Relaxed point defects in Al3SbTe3 (Cm)

Each is one defect in a periodic cell, named by the atoms that it adds and removes. Nearby atoms may have rearranged, and its site needn't be the most stable one. Unless it was free, the lattice is the bulk crystal's, which may come from another functional.

Sb in place of one Te atom (Al48Sb17Te47, charge -1), relaxed in r2SCAN+rVV10:
112
Lattice="-8.4414 8.484 -11.9485 8.4414 8.484 11.9485 16.9169 0 -0.0293" pbc="T T T"
Al -4.264 8.483 -11.857
Al 4.2 8.489 -11.899
Sb -6.57 8.505 -10.632
Sb 1.91 8.488 -10.637
Te -1.965 8.493 -10.535
Te 6.476 8.489 -10.528
Al 2.162 6.444 -9.012
Al -6.286 6.469 -9.012
Al 2.162 10.526 -9
Al -6.191 10.506 -8.928
Te 0.05 6.272 -7.382
Te 8.52 6.272 -7.393
Te -4.172 6.48 -7.364
Te 4.287 6.48 -7.381
Te 4.289 10.506 -7.382
Te 0.061 10.724 -7.392
Te 8.516 10.717 -7.4
Sb -4.165 10.347 -7.265
Al 12.647 4.245 -5.95
Al 12.639 12.634 -6.018
Al 4.19 4.251 -5.914
Al -0.048 8.511 -5.925
Al 8.415 8.506 -5.931
Al 4.187 12.729 -5.911
Sb 1.898 4.242 -4.651
Sb 10.358 4.245 -4.673
Sb -2.339 8.482 -4.654
Sb 6.124 8.48 -4.659
Sb 1.889 12.729 -4.657
Sb 10.369 12.743 -4.677
Te 10.693 8.481 -4.553
Te 6.469 4.242 -4.542
Te -1.995 4.25 -4.535
Te 2.233 8.481 -4.542
Te -2.014 12.74 -4.532
Te 6.472 12.726 -4.549
Al 10.614 10.701 -3.063
Al 2.163 2.2 -3.021
Al 10.616 2.203 -3.048
Al 2.157 6.288 -3.021
Al 10.606 6.292 -3.044
Al 6.387 6.445 -3.026
Al -2.053 6.456 -3.018
Al -2.075 10.542 -3.043
Al 6.387 10.526 -3.036
Al 2.157 10.684 -3.032
Al 2.156 14.767 -3.023
Al 10.61 14.758 -3.042
Te 0.047 2.029 -1.392
Te 8.51 2.026 -1.408
Te 4.278 2.233 -1.388
Te 12.737 2.237 -1.413
Te 4.278 6.254 -1.394
Te 12.738 6.269 -1.424
Te 0.057 6.474 -1.375
Te 8.506 6.476 -1.397
Te 0.044 10.51 -1.399
Te 8.509 10.508 -1.409
Te 4.276 10.719 -1.396
Te 12.734 10.721 -1.42
Te 4.277 14.749 -1.401
Te 12.737 14.754 -1.416
Te 0.049 14.968 -1.383
Te 8.502 14.967 -1.395
Al 12.636 8.494 0.04
Al 16.873 12.734 0.043
Al 8.399 4.248 0.073
Al 16.886 4.249 0.064
Al 4.18 8.485 0.068
Al 8.401 12.732 0.059
Sb 6.123 4.218 1.331
Sb 14.579 4.238 1.302
Sb 1.888 8.478 1.326
Sb 10.348 8.483 1.312
Sb 6.112 12.725 1.325
Sb 14.575 12.727 1.301
Te 10.69 4.24 1.428
Te 6.462 8.476 1.432
Te 14.915 8.482 1.416
Te 2.235 12.727 1.447
Te 10.689 12.727 1.422
Te 2.231 4.222 1.45
Al 14.849 2.203 2.942
Al 6.348 6.268 2.942
Al 14.838 6.279 2.93
Al 2.174 6.424 2.942
Al 10.606 6.439 2.94
Al 2.151 10.522 2.948
Al 10.602 10.529 2.937
Al 6.375 10.676 2.941
Al 14.843 10.685 2.927
Al 6.37 14.793 2.927
Al 14.842 14.771 2.93
Al 6.279 2.184 3.014
Te 16.964 6.263 4.549
Te 8.489 6.264 4.563
Te 4.264 6.481 4.597
Te 12.728 6.479 4.573
Te 4.269 10.485 4.582
Te 12.729 10.51 4.562
Te 8.495 10.72 4.579
Te 16.959 10.717 4.565
Al 8.399 8.484 6.036
Al 16.863 8.482 6.023
Sb 6.111 8.483 7.305
Sb 14.571 8.483 7.287
Te 10.68 8.484 7.409
Te 19.141 8.482 7.398
Al 6.374 6.43 8.926
Al 14.828 6.44 8.917
Al 6.372 10.533 8.922
Al 14.825 10.524 8.92
